Relaxed crystal structures

GaSiO3 (P1), relaxed in r2SCAN:
{"group": "P1", "cell": {"a": 8.762, "b": 4.957, "c": 7.563, "alpha": 90.67, "beta": 115.02, "gamma": 89.03}, "sites": [["Ga", "1a", 0.1036, 0.8646, 0.0956], ["Si", "1a", 0.8983, 0.3656, 0.9001], ["Si", "1a", 0.1091, 0.8696, 0.5124], ["Si", "1a", 0.8953, 0.3742, 0.492], ["Si", "1a", 0.3797, 0.9061, 0.9377], ["Ga", "1a", 0.6237, 0.4045, 0.0569], ["Ga", "1a", 0.3812, 0.3846, 0.2778], ["Ga", "1a", 0.6358, 0.8824, 0.7203], ["O", "1a", 0.2869, 0.746, 0.0511], ["O", "1a", 0.7378, 0.2405, 0.9292], ["O", "1a", 0.0749, 0.225, 0.0427], ["O", "1a", 0.9067, 0.6891, 0.941], ["O", "1a", 0.1773, 0.7933, 0.352], ["O", "1a", 0.8513, 0.2955, 0.6732], ["O", "1a", 0.0363, 0.6059, 0.5732], ["O", "1a", 0.9664, 1.1056, 0.4264], ["O", "1a", 0.2569, 0.9806, 0.7136], ["O", "1a", 0.7309, 0.484, 0.3122], ["O", "1a", 0.535, 0.7252, 0.9314], ["O", "1a", 0.4512, 0.1913, 0.0494]]}

Sr2La2O5 (C2/m), relaxed in r2SCAN:
{"group": "C2/m", "cell": {"a": 14.815, "b": 3.825, "c": 6.686, "beta": 124.97}, "sites": [["La", "4i", 0.1545, 0, -0.0037], ["Sr", "4i", 0.6101, 0, 0.4141], ["O", "2a", 0, 0, 0], ["O", "4i", 0.407, 0, 0.2404], ["O", "4i", 0.7567, 0, 0.3011]]}
